Relaxed point defects in BaNb2O6 (C2221)

Each is one defect in a periodic cell, named by the atoms that it adds and removes. Nearby atoms may have rearranged, and its site needn't be the most stable one. Unless it was free, the lattice is the bulk crystal's, which may come from another functional.

O in place of one Ba atom (Ba11Nb24O73, charge -3, atomic moments summing to 0.9 μB), loosely relaxed in r2SCAN:
108
Lattice="0 0 10.3398 0 12.2795 0 -11.7317 6.1398 0" pbc="T T T"
O -9.261 12.309 0.023
O -0.003 4.708 0.174
O -3.943 10.872 0.349
O -7.787 4.703 0.359
Nb -9.972 10.624 0.732
Nb -2.114 10.594 0.734
Nb -5.992 4.467 0.775
Nb -6.011 10.564 0.795
Nb -9.937 16.672 0.846
Nb -1.998 4.354 0.936
O -1.792 2.303 1.079
O -10.043 8.645 1.117
O -5.611 8.626 1.135
O -2.289 8.675 1.094
O -9.476 14.793 1.095
O -6.12 14.783 1.139
O -7.82 10.301 1.198
O -0.012 10.417 1.189
O -3.84 4.145 1.26
O -0.803 3.914 2.527
Ba -0.029 0.959 2.627
O -6.134 5.234 2.591
O -9.46 5.262 2.577
O -1.802 5.666 2.58
Ba -3.863 7.158 2.627
Ba -7.83 7.766 2.593
O -10.035 11.262 2.571
O -5.597 11.382 2.576
O -2.245 11.375 2.572
Ba -7.965 13.203 2.588
Ba -3.94 13.805 2.602
O -3.885 4.206 3.977
O -5.629 8.692 4.044
O -7.839 10.343 3.977
O -6.143 14.801 4.035
O -11.69 16.575 3.976
O -1.817 2.414 4.093
O -10.038 8.64 4.051
O -2.284 8.692 4.084
O -9.44 14.857 4.082
Nb -1.721 4.45 4.273
Nb -5.696 4.431 4.378
Nb -9.668 10.572 4.379
Nb -5.72 10.639 4.43
Nb -1.765 10.554 4.369
Nb -9.597 16.768 4.423
O -7.788 4.784 4.824
O -3.926 10.911 4.811
O -11.711 10.861 4.926
O -5.387 6.21 5.15
O -2.405 6.168 5.132
O -9.302 12.351 5.133
O -10.263 6.203 5.178
O -6.407 12.339 5.156
O -1.517 12.327 5.179
O -7.813 7.658 5.511
O -3.955 13.783 5.56
O -11.689 13.801 5.656
Nb -1.799 7.841 5.878
Nb -9.633 7.881 5.945
Nb -5.765 14.028 5.933
Nb -1.845 1.811 5.997
Nb -5.747 7.942 5.985
Nb -9.668 14.085 5.963
O -5.617 3.719 6.305
O -2.194 3.732 6.267
O -9.511 9.841 6.317
O -1.687 9.846 6.294
O -6.12 9.878 6.316
O -10.013 16.029 6.316
O 0 2.007 6.408
O -3.928 8.161 6.378
O -7.824 14.321 6.413
Ba -0.031 4.624 7.731
O -6.177 7.108 7.744
O -1.743 7.113 7.737
O -2.31 13.207 7.725
Ba -7.835 4.609 7.789
Ba -3.872 5.279 7.768
O -9.45 7.115 7.758
Ba -3.884 10.719 7.755
Ba -7.826 11.437 7.779
Ba -0.028 11.415 7.783
O -9.995 13.233 7.759
O -5.605 13.246 7.76
O -11.729 8.107 9.117
O -3.931 8.108 9.12
O -7.82 14.304 9.127
O -2.212 3.649 9.241
O -5.589 3.699 9.21
O -9.495 9.834 9.199
O -6.118 9.813 9.204
O -1.714 9.808 9.198
O -10.046 15.96 9.212
Nb -9.918 7.912 9.549
Nb -6.009 14.067 9.544
Nb -2.165 1.714 9.567
Nb -5.991 7.863 9.599
Nb -2.094 7.852 9.591
Nb -9.951 14.015 9.608
O -0.029 7.614 9.854
O -7.806 7.613 10
O -3.975 13.704 9.967
O -1.472 12.245 10.211
O -10.175 6.144 10.3
O -5.337 6.144 10.326
O -2.394 6.099 10.318
O -6.377 12.294 10.32

O in place of one Nb atom (Ba12Nb23O73, charge +1), loosely relaxed in r2SCAN:
108
Lattice="0 0 10.3398 0 12.2795 0 -11.7317 6.1398 0" pbc="T T T"
O -2.445 6.214 0.119
O -7.718 4.71 0.255
O -3.937 10.869 0.319
O -10.861 17.956 0.326
O -0.012 4.781 0.472
Nb -1.837 4.493 0.749
Nb -9.451 16.564 0.74
Nb -5.67 4.401 0.766
Nb -5.939 10.491 0.772
Nb -2.121 10.683 0.763
Nb -9.817 10.412 0.896
O -11.636 16.87 1
O -1.678 2.495 1.099
O -5.584 8.601 1.134
O -6.181 14.762 1.129
O -3.868 4.122 1.238
O -2.078 8.772 1.181
O -7.827 10.284 1.177
O -9.525 14.681 1.185
O -10.072 8.685 1.356
Ba -7.83 7.67 2.54
O -9.359 5.074 2.553
O -6.116 5.174 2.568
O -1.687 5.198 2.634
Ba -11.679 7.016 2.607
Ba -3.876 7.059 2.552
O -10.036 11.333 2.628
O -5.55 11.307 2.559
O -2.236 11.384 2.604
Ba -7.806 13.095 2.636
Ba -11.722 13.736 2.612
Ba -3.924 13.848 2.632
O -7.784 10.287 3.945
O -11.719 16.435 3.87
O -3.88 4.116 3.969
O -5.545 8.629 4.027
O -9.528 14.732 4.034
O -6.134 14.752 4.04
O -1.668 2.443 4.1
O -10.065 8.602 4.105
O -2.212 8.624 4.064
Nb -5.693 4.383 4.353
Nb -1.762 4.397 4.421
Nb -9.586 10.433 4.433
Nb -5.648 10.575 4.405
Nb -1.743 10.571 4.412
Nb -9.575 16.73 4.429
O -7.779 4.696 4.848
O -11.696 10.795 4.838
O -3.852 10.856 4.827
O -10.291 6.183 4.975
O -6.343 12.272 5.13
O -5.317 6.143 5.17
O -2.403 6.079 5.264
O -9.318 12.237 5.296
O -1.396 12.31 5.277
O -7.735 7.587 5.405
O -0.036 7.547 5.503
O -3.944 13.694 5.503
Nb -5.873 7.866 5.918
Nb -2.047 7.888 5.939
Nb -9.937 13.996 5.87
Nb -2.202 1.7 5.957
Nb -9.561 7.699 6.035
Nb -6.049 14.014 5.987
O -5.58 3.642 6.292
O -2.186 3.626 6.334
O -9.408 9.698 6.336
O -6.082 9.807 6.288
O -1.646 9.814 6.303
O -10.041 15.958 6.268
O -3.893 8.124 6.401
O -7.854 14.249 6.387
O -11.586 8.134 6.883
O -9.352 6.61 7.471
Ba -0.058 4.874 7.581
Ba -7.799 4.509 7.746
Ba -3.932 5.289 7.744
O -6.173 7.102 7.714
O -10.136 13.301 7.744
O -1.641 7.175 7.79
Ba -3.937 10.712 7.766
Ba -7.881 11.354 7.772
O -5.58 13.253 7.76
O -2.289 13.323 7.808
Ba -11.677 17.544 7.873
O -11.577 8.28 8.41
O -10.272 8.43 8.963
O -9.928 9.832 9.141
O -7.865 14.238 9.116
O -5.543 3.628 9.206
O -2.169 3.718 9.21
O -3.879 8.157 9.159
O -6.162 9.782 9.211
O -1.723 9.877 9.214
O -9.953 15.888 9.241
Nb -2.083 7.973 9.544
Nb -6.113 7.801 9.589
Nb -9.969 13.883 9.598
Nb -6.092 14.013 9.572
Nb -2.302 1.772 9.658
O -7.777 7.497 10.13
O -0.033 7.575 10.055
O -4.016 13.733 10.124
O -9.31 12.169 10.172
O -1.546 12.38 10.249
O -5.294 6.114 10.274
O -6.36 12.248 10.324

O in place of one Nb atom (Ba12Nb23O73, charge +3, atomic moments summing to 1.7 μB), loosely relaxed in r2SCAN:
108
Lattice="0 0 10.3398 0 12.2795 0 -11.7317 6.1398 0" pbc="T T T"
O -10.249 6.235 0.119
O -6.249 12.186 0.134
O -7.843 4.682 0.271
O -3.82 10.766 0.29
O -11.535 10.653 0.407
Nb -6.02 4.378 0.726
Nb -5.558 10.518 0.827
Nb -1.799 10.517 0.776
Nb -9.76 16.786 0.785
Nb -2.168 4.315 0.866
O -10.355 8.767 0.992
O -10.44 10.177 0.967
O -1.703 2.421 1.127
O -2.24 8.59 1.136
O -6.078 14.739 1.142
O -9.624 14.802 1.097
O -3.962 4.118 1.21
O -5.666 8.563 1.172
O -11.71 16.453 1.245
O -7.703 10.242 2.047
O -6.211 5.128 2.538
Ba -7.874 13.231 2.464
Ba -0.022 0.9 2.639
O -9.427 5.127 2.58
O -1.671 5.112 2.582
Ba -3.938 7.032 2.644
Ba -7.854 7.487 2.617
Ba -0.01 7.678 2.6
O -5.345 11.309 2.61
O -2.262 11.267 2.579
Ba -3.905 13.8 2.631
O -10.098 11.734 2.82
O -7.72 10.419 3.376
O -3.978 4.186 3.926
O -9.993 8.732 3.925
O -11.72 16.441 3.935
O -1.742 2.486 4.046
O -5.652 8.694 4.028
O -6.155 14.755 4.046
O -2.227 8.618 4.052
O -9.501 14.752 4.067
Nb -10.104 10.693 4.32
Nb -5.992 4.401 4.405
Nb -2.157 4.415 4.43
Nb -1.858 10.512 4.366
Nb -5.605 10.633 4.464
Nb -9.798 16.701 4.47
O -7.848 4.732 4.822
O -0.132 4.722 4.886
O -3.835 10.879 4.923
O -10.278 6.23 5.02
O -5.425 6.17 5.101
O -6.397 12.293 5.115
O -2.504 6.182 5.166
O -1.471 12.272 5.166
O -9.218 12.217 5.3
O -7.807 7.636 5.456
O -11.709 13.723 5.502
O -3.934 13.739 5.52
Nb -9.605 7.955 5.829
Nb -1.81 1.75 5.949
Nb -9.595 13.978 5.944
Nb -5.727 13.988 5.93
Nb -1.759 7.842 5.951
Nb -5.732 7.908 5.952
O -9.523 9.824 6.223
O -0.006 2.009 6.343
O -5.622 3.676 6.278
O -2.283 3.678 6.309
O -1.67 9.789 6.301
O -6.125 9.859 6.272
O -10.031 16.006 6.292
O -3.937 8.139 6.395
O -7.82 14.293 6.479
Ba -7.832 4.631 7.698
O -9.484 7.073 7.672
Ba -11.718 10.77 7.737
Ba -7.822 11.395 7.745
O -2.281 13.24 7.742
O -10.18 13.331 7.749
Ba -11.722 17.568 7.716
Ba -3.933 5.229 7.795
O -6.224 7.147 7.753
O -1.684 7.089 7.769
Ba -3.862 10.698 7.77
O -5.585 13.196 7.769
O -9.487 9.712 8.931
O -0.003 1.928 9.041
O -5.749 3.528 9.168
O -2.171 3.654 9.233
O -3.948 8.069 9.173
O -1.634 9.751 9.219
O -10.032 15.999 9.158
O -6.118 9.777 9.284
Nb -9.716 7.976 9.382
O -7.912 13.816 9.372
Nb -1.836 1.728 9.503
Nb -6.014 7.842 9.582
Nb -2.118 7.847 9.585
Nb -5.674 13.883 9.623
Nb -10.087 14.103 9.562
O -8.687 12.723 10.027
O -3.872 13.685 10.015
O -0.068 7.477 10.081
O -7.869 7.612 10.069
O -5.399 6.071 10.27
O -2.353 6.053 10.331
O -1.463 12.25 10.317

O in place of one Nb atom (Ba12Nb23O73, charge -1), loosely relaxed in r2SCAN:
108
Lattice="0 0 10.3398 0 12.2795 0 -11.7317 6.1398 0" pbc="T T T"
O -6.367 12.292 0
O -9.324 12.454 0.201
O -7.819 4.746 0.328
O -0.025 4.685 0.343
O -3.907 10.838 0.32
Nb -9.876 10.457 0.631
Nb -5.97 4.465 0.73
Nb -2.087 10.59 0.739
Nb -2.004 4.4 0.794
Nb -5.978 10.505 0.772
Nb -9.807 16.604 0.827
O -1.697 2.439 1.117
O -5.575 8.616 1.135
O -2.181 8.651 1.139
O -6.163 14.788 1.128
O -11.683 16.624 1.13
O -3.88 4.157 1.166
O -7.81 10.316 1.207
O -10.113 8.672 1.32
O -9.519 14.832 1.257
O -9.46 5.252 2.544
Ba -0.001 0.866 2.649
O -6.139 5.188 2.571
O -1.666 5.179 2.591
Ba -3.913 7.016 2.569
Ba -7.841 7.713 2.568
O -5.551 11.336 2.567
O -2.26 11.331 2.583
O -10.069 11.361 2.636
Ba -7.828 13.085 2.578
Ba -11.712 13.767 2.582
Ba -3.928 13.862 2.619
O -3.917 4.133 3.934
O -0.011 10.29 3.911
O -10.042 8.606 4.005
O -5.581 8.628 4.016
O -2.207 8.58 4.025
O -7.801 10.324 3.966
O -9.527 14.734 4.035
O -6.128 14.723 4.042
O -1.701 2.459 4.066
Nb -9.672 10.467 4.287
Nb -5.738 4.375 4.363
Nb -1.814 4.425 4.438
Nb -1.836 10.5 4.351
Nb -5.709 10.559 4.385
Nb -9.645 16.754 4.424
O -7.818 4.68 4.788
O -0.01 4.667 4.839
O -3.891 10.821 4.809
O -10.311 6.164 5.046
O -5.382 6.127 5.144
O -2.472 6.122 5.169
O -6.347 12.271 5.185
O -1.497 12.255 5.198
O -9.345 12.224 5.268
O -7.764 7.608 5.454
O -0.003 7.586 5.51
O -3.903 13.724 5.54
Nb -1.821 7.827 5.931
Nb -9.643 14.006 5.899
Nb -5.722 13.975 5.933
Nb -1.829 1.738 5.986
Nb -9.576 7.787 6.042
Nb -5.768 7.874 5.965
O -5.609 3.658 6.291
O -2.219 3.669 6.313
O -9.524 9.73 6.32
O -6.089 9.807 6.292
O -1.701 9.776 6.287
O -10.034 15.983 6.27
O -3.908 8.085 6.372
O -7.833 14.248 6.379
O -0.017 1.933 6.47
O -9.443 6.802 7.573
Ba -7.813 11.367 7.645
Ba -7.823 4.595 7.749
O -6.171 7.077 7.732
Ba -11.661 10.72 7.729
Ba -3.909 10.671 7.735
Ba -11.721 17.539 7.715
Ba -3.914 5.266 7.778
O -1.632 7.083 7.761
O -2.273 13.243 7.791
O -10.101 13.256 7.776
O -5.58 13.252 7.782
O -3.865 8.141 9.11
O -7.875 14.307 9.118
O -2.138 3.597 9.175
O -5.61 3.67 9.194
O -11.509 8.085 9.151
O -6.142 9.803 9.207
O -1.686 9.84 9.201
O -9.51 10.114 9.211
O -10.012 16.004 9.255
Nb -2.081 7.91 9.532
Nb -2.263 1.683 9.631
Nb -6.097 7.82 9.596
Nb -9.944 13.95 9.567
Nb -6.083 14.042 9.553
O -10.444 7.644 9.79
O -0.013 7.662 10.04
O -7.761 7.52 10.127
O -4.01 13.729 10.082
O -10.594 6.37 10.157
O -5.301 6.125 10.3
O -2.402 6.132 10.324
O -1.507 12.318 10.319

O in place of one Nb atom (Ba12Nb23O73, charge -3), loosely relaxed in r2SCAN:
108
Lattice="0 0 10.3398 0 12.2795 0 -11.7317 6.1398 0" pbc="T T T"
O -10.167 6.265 0.161
O -7.803 4.683 0.323
O -3.852 10.839 0.269
O -11.729 10.491 0.363
Nb -2.069 10.575 0.733
Nb -9.925 16.735 0.691
Nb -2.074 4.347 0.838
Nb -6.013 4.426 0.761
Nb -5.964 10.509 0.773
O -1.758 2.371 1.143
O -10.337 8.629 1.05
O -5.532 8.554 1.101
O -2.238 8.615 1.118
O -9.514 14.774 1.139
O -6.109 14.76 1.109
O -0.01 10.324 1.212
O -3.905 4.125 1.261
O -10.738 10.043 1.296
O -7.663 10.246 1.28
Ba -7.891 13.022 2.368
Ba -7.892 7.845 2.517
O -9.447 5.14 2.588
O -6.167 5.204 2.578
O -1.638 5.166 2.605
Ba -11.73 7 2.647
Ba -3.924 7 2.61
O -5.483 11.349 2.57
O -2.277 11.32 2.569
Ba -3.945 13.839 2.582
Ba -11.714 13.913 2.573
O -10.115 11.813 2.99
O -7.821 10.4 3.941
O -1.732 2.493 4.037
O -3.927 4.178 3.964
O -5.639 8.647 4.014
O -2.243 8.592 4.034
O -10.028 8.676 3.996
O -0.036 10.301 3.961
O -6.148 14.754 4.021
O -9.506 14.745 4.062
Nb -9.69 10.652 4.33
Nb -5.751 4.403 4.378
Nb -1.861 10.521 4.359
Nb -5.752 10.599 4.375
Nb -9.604 16.721 4.393
Nb -1.805 4.431 4.451
O -3.927 10.813 4.838
O -7.798 4.694 4.858
O -0.031 4.655 4.938
O -10.294 6.162 5.07
O -5.393 6.17 5.129
O -1.544 12.275 5.148
O -2.484 6.145 5.169
O -6.372 12.289 5.173
O -7.801 7.598 5.466
O -9.277 12.201 5.511
O -11.726 13.737 5.471
O -3.929 13.744 5.471
Nb -1.785 7.828 5.918
Nb -9.615 7.871 5.88
Nb -5.743 13.99 5.888
Nb -1.859 1.751 5.987
Nb -5.755 7.915 5.969
Nb -9.625 14.041 5.991
O -0.034 1.937 6.328
O -5.59 3.676 6.294
O -2.249 3.667 6.33
O -9.547 9.739 6.316
O -6.13 9.823 6.301
O -1.703 9.782 6.296
O -10.034 15.996 6.297
O -3.924 8.12 6.376
O -7.799 14.315 6.398
O -9.499 7.037 7.704
O -6.163 7.077 7.734
O -1.631 7.071 7.743
Ba -3.904 10.688 7.737
O -5.552 13.233 7.73
O -2.293 13.193 7.726
Ba -11.707 17.558 7.708
Ba -7.837 4.57 7.754
Ba -3.892 5.28 7.774
Ba -11.672 10.74 7.846
Ba -7.852 11.404 7.816
O -10.152 13.397 7.773
O -0.032 1.947 9.009
O -9.478 9.728 8.96
O -3.861 8.038 9.118
O -7.781 14.315 9.11
O -2.199 3.639 9.228
O -5.56 3.683 9.201
O -6.071 9.764 9.18
O -1.658 9.781 9.179
O -10.028 16.045 9.212
Nb -9.903 8.034 9.439
Nb -5.97 14.042 9.499
Nb -2.076 1.682 9.585
Nb -5.993 7.818 9.597
Nb -2.017 7.878 9.552
Nb -9.889 13.883 9.694
O -7.815 7.628 9.994
O -3.9 13.716 9.959
O -0.041 7.53 10.068
O -9.187 12.323 10.221
O -5.331 6.102 10.311
O -2.35 6.068 10.334
O -1.406 12.247 10.28
O -6.297 12.285 10.314

O in place of one Nb atom (Ba12Nb23O73, charge -5), loosely relaxed in r2SCAN:
108
Lattice="0 0 10.3398 0 12.2795 0 -11.7317 6.1398 0" pbc="T T T"
O -5.213 6.172 0.049
O -6.361 12.377 0.021
O -1.443 12.376 0.038
O -2.4 6.282 0.135
O -9.278 12.457 0.139
O -7.797 4.818 0.329
O -0.086 4.847 0.341
O -3.917 10.954 0.307
O -10.105 6.476 0.646
Nb -2.112 4.423 0.745
Nb -6.014 4.487 0.7
Nb -6.012 10.55 0.713
Nb -2.1 10.635 0.706
Nb -9.947 16.945 0.748
Nb -10.018 10.671 0.799
O -1.666 2.532 1.116
O -5.534 8.682 1.115
O -2.212 8.716 1.129
O -6.129 14.833 1.105
O -9.491 14.872 1.124
O -7.807 10.361 1.15
O -0.037 10.433 1.196
O -3.917 4.204 1.252
Ba -8.037 7.672 2.219
O -10.236 9.339 2.244
Ba -3.932 7.011 2.512
Ba -7.864 13.186 2.517
Ba -3.927 13.833 2.479
Ba -11.674 13.895 2.482
O -6.182 5.187 2.598
O -1.699 5.186 2.621
O -5.575 11.328 2.556
O -2.291 11.33 2.6
O -10.026 11.703 2.633
O -9.381 4.963 2.683
Ba -11.726 7.033 2.684
O -3.939 4.067 3.933
O -7.876 10.203 3.897
O -0.034 10.206 3.936
O -1.811 2.376 4.019
O -5.669 8.531 3.981
O -2.219 8.494 4.003
O -6.123 14.67 3.996
Nb -9.76 10.264 4.076
O -9.557 14.631 4.052
O -9.91 8.261 4.203
Nb -5.785 4.346 4.333
Nb -1.852 10.441 4.315
Nb -5.761 10.494 4.321
Nb -1.86 4.336 4.358
Nb -9.625 16.615 4.493
O -0.011 4.429 4.741
O -3.944 10.671 4.764
O -7.774 4.556 4.91
O -10.316 5.961 5.213
O -5.344 6.035 5.17
O -2.454 5.988 5.235
O -9.446 12.039 5.234
O -1.57 12.144 5.197
O -6.378 12.152 5.156
O -0.037 7.462 5.487
O -3.954 13.594 5.464
O -7.733 7.446 5.643
Nb -5.81 7.818 5.913
Nb -1.855 7.757 5.909
Nb -9.698 13.798 5.934
Nb -5.774 13.916 5.875
Nb -1.907 1.654 5.989
Nb -9.601 7.722 6.133
O -0.064 1.802 6.293
O -5.587 3.554 6.285
O -2.243 3.564 6.309
O -3.9 8.021 6.301
O -9.537 9.648 6.325
O -6.113 9.733 6.269
O -1.707 9.695 6.275
O -7.818 14.066 6.29
O -10.047 15.776 6.334
Ba -11.691 10.696 7.644
Ba -7.813 11.368 7.595
Ba -11.689 17.531 7.649
Ba -7.849 4.584 7.735
Ba -3.899 5.277 7.659
O -9.519 6.7 7.674
O -6.024 7.015 7.736
Ba -3.888 10.644 7.676
O -2.374 13.14 7.745
O -5.597 13.183 7.736
O -1.641 7.022 7.756
O -10.042 13.198 7.79
O -0.247 2.161 8.843
O -3.774 8.192 9.048
O -7.821 14.372 9.075
O -5.621 3.749 9.177
O -2.326 3.789 9.227
O -6.081 9.855 9.157
O -1.69 9.911 9.197
O -9.526 10.157 9.198
O -10.018 16.158 9.248
Nb -1.854 1.778 9.5
Nb -5.894 7.846 9.544
Nb -1.933 7.918 9.532
Nb -5.802 14.041 9.522
Nb -9.698 14.116 9.649
O -11.697 13.918 9.903
O -7.582 7.509 9.963
O -3.974 13.857 9.951
O -9.781 9.012 10.085

O in place of one Nb atom (Ba12Nb23O73, charge +2, atomic moments summing to 0.9 μB), loosely relaxed in r2SCAN:
108
Lattice="0 0 10.3398 0 12.2795 0 -11.7317 6.1398 0" pbc="T T T"
O -10.261 6.223 0.086
O -6.226 12.174 0.079
O -7.875 4.657 0.284
O -11.525 10.632 0.386
O -3.878 10.724 0.409
Nb -6.068 4.375 0.723
Nb -1.906 10.525 0.786
Nb -9.834 16.781 0.805
Nb -2.181 4.312 0.857
Nb -5.704 10.496 0.897
O -10.33 8.756 0.987
O -10.428 10.171 0.951
O -1.692 2.419 1.128
O -5.599 8.506 1.136
O -2.23 8.575 1.138
O -6.088 14.73 1.142
O -9.636 14.798 1.098
O -3.965 4.106 1.21
O -0.019 10.322 1.239
O -7.561 10.306 1.978
O -6.204 5.138 2.539
Ba -7.875 13.135 2.461
Ba -0.023 0.891 2.641
O -1.665 5.113 2.569
O -9.452 5.157 2.581
Ba -3.938 7.004 2.646
Ba -7.829 7.68 2.601
Ba -0.011 7.708 2.604
O -2.251 11.302 2.599
O -5.324 11.377 2.633
Ba -3.907 13.809 2.638
O -10.134 11.743 2.786
O -7.661 10.474 3.432
O -3.955 4.185 3.938
O -9.991 8.729 3.924
O -1.727 2.477 4.048
O -5.594 8.673 4.033
O -0.011 10.308 3.953
O -2.224 8.623 4.057
O -6.144 14.75 4.051
O -9.501 14.759 4.065
Nb -10.051 10.71 4.281
Nb -6.026 4.406 4.4
Nb -2.136 4.41 4.416
Nb -1.937 10.53 4.394
Nb -5.695 10.626 4.437
Nb -9.852 16.706 4.453
O -7.856 4.713 4.822
O -0.089 4.701 4.858
O -3.87 10.866 4.896
O -10.284 6.229 5.04
O -5.408 6.146 5.115
O -2.474 6.18 5.163
O -6.387 12.29 5.193
O -1.465 12.268 5.191
O -9.216 12.233 5.289
O -7.796 7.624 5.445
O -11.705 13.735 5.506
O -3.915 13.747 5.52
Nb -9.588 7.965 5.817
Nb -5.715 7.899 5.942
Nb -9.584 13.997 5.943
Nb -5.706 13.999 5.938
Nb -1.799 1.757 5.956
Nb -1.756 7.844 5.954
O -9.495 9.825 6.218
O -5.625 3.681 6.284
O -2.256 3.684 6.31
O -11.726 8.154 6.35
O -6.144 9.835 6.272
O -1.686 9.792 6.317
O -10.035 16.008 6.292
O -3.924 8.132 6.404
O -7.816 14.308 6.487
Ba -7.836 4.635 7.699
O -9.476 7.07 7.664
O -6.21 7.133 7.742
Ba -11.699 10.762 7.707
Ba -7.812 11.409 7.743
O -2.278 13.248 7.746
O -10.173 13.331 7.746
Ba -11.725 17.566 7.724
Ba -3.936 5.222 7.786
O -1.671 7.083 7.771
Ba -3.898 10.696 7.795
O -5.563 13.213 7.774
O -9.476 9.704 8.917
O -11.725 8.063 9.045
O -5.759 3.528 9.165
O -2.167 3.655 9.228
O -3.943 8.056 9.152
O -1.679 9.759 9.224
O -10.04 15.99 9.155
O -6.151 9.765 9.303
Nb -9.689 7.967 9.375
O -7.912 13.819 9.362
Nb -1.818 1.728 9.509
Nb -5.988 7.831 9.581
Nb -2.108 7.844 9.58
Nb -5.659 13.887 9.63
Nb -10.079 14.1 9.563
O -8.677 12.722 10.027
O -3.86 13.691 10.027
O -0.07 7.477 10.07
O -7.859 7.592 10.059
O -5.407 6.031 10.241
O -2.368 6.055 10.333
O -1.489 12.234 10.302

O in place of one Nb atom (Ba12Nb23O73, charge +4, atomic moments summing to 2.6 μB), loosely relaxed in r2SCAN:
108
Lattice="0 0 10.3398 0 12.2795 0 -11.7317 6.1398 0" pbc="T T T"
O -2.408 6.065 0
O -6.272 12.206 0.102
O -7.865 4.617 0.221
O -10.207 6.275 0.203
O -3.819 10.793 0.279
O -11.555 10.712 0.396
Nb -6.031 4.368 0.713
Nb -5.561 10.533 0.8
Nb -1.795 10.525 0.765
Nb -9.771 16.822 0.808
Nb -2.181 4.319 0.864
O -10.435 10.236 0.915
O -10.368 8.838 0.989
O -9.602 14.737 1.02
O -1.683 2.435 1.134
O -2.27 8.607 1.136
O -6.105 14.708 1.113
O -3.977 4.094 1.201
O -5.655 8.584 1.16
O -11.696 16.415 1.241
O -7.706 10.243 2.023
O -6.235 5.085 2.53
Ba -7.846 13.23 2.543
O -9.406 5.074 2.597
O -1.689 5.117 2.581
Ba -3.94 7.032 2.642
Ba -7.846 7.487 2.624
Ba -0.015 7.662 2.62
O -5.359 11.327 2.592
O -2.243 11.268 2.572
Ba -0.022 0.919 2.651
Ba -3.89 13.799 2.656
O -10.078 11.723 2.814
O -7.719 10.407 3.353
O -3.987 4.17 3.93
O -9.986 8.711 3.927
O -11.706 16.428 3.94
O -5.655 8.684 4.017
O -1.751 2.478 4.055
O -2.212 8.604 4.057
O -9.495 14.723 4.099
O -6.157 14.731 4.065
Nb -10.101 10.673 4.307
Nb -5.987 4.394 4.409
Nb -2.159 4.414 4.427
Nb -1.846 10.503 4.356
Nb -5.597 10.619 4.43
Nb -9.792 16.682 4.504
O -7.848 4.711 4.837
O -0.13 4.708 4.861
O -3.831 10.866 4.892
O -10.275 6.208 5.043
O -5.431 6.16 5.088
O -6.394 12.27 5.13
O -2.502 6.171 5.176
O -1.485 12.261 5.179
O -9.23 12.201 5.309
O -7.807 7.624 5.458
O -11.703 13.698 5.546
O -3.941 13.72 5.555
Nb -9.602 7.943 5.835
Nb -5.733 13.979 5.939
Nb -1.813 1.752 5.956
Nb -1.765 7.838 5.964
Nb -5.732 7.898 5.953
Nb -9.607 13.953 5.966
O -9.526 9.813 6.217
O -0.004 1.994 6.342
O -5.635 3.664 6.285
O -2.276 3.677 6.31
O -6.103 9.842 6.255
O -1.672 9.781 6.298
O -10.028 15.981 6.318
O -3.936 8.119 6.39
O -7.831 14.248 6.544
Ba -7.774 11.32 7.633
Ba -7.823 4.635 7.694
O -9.471 7.093 7.694
Ba -3.848 10.703 7.744
Ba -11.716 10.779 7.719
Ba -0.018 11.47 7.661
Ba -3.931 5.216 7.789
O -6.24 7.149 7.752
O -1.702 7.098 7.788
O -5.593 13.183 7.796
O -10.167 13.3 7.805
O -2.269 13.264 7.767
O -9.442 9.745 8.934
O -11.692 8.088 9.041
O -10.163 16.06 9.146
O -5.694 3.512 9.17
O -2.154 3.658 9.235
O -3.992 8.088 9.151
O -1.651 9.752 9.216
O -6.137 9.785 9.274
Nb -9.687 8.018 9.394
O -7.925 13.922 9.372
Nb -1.778 1.741 9.519
Nb -10.234 14.207 9.547
Nb -6.025 7.85 9.58
Nb -2.182 7.857 9.592
Nb -5.563 13.876 9.636
O -8.607 12.873 9.869
O -0.142 7.494 10.11
O -7.872 7.618 10.101
O -3.8 13.658 10.07
O -5.431 6.069 10.275
O -1.404 12.252 10.321
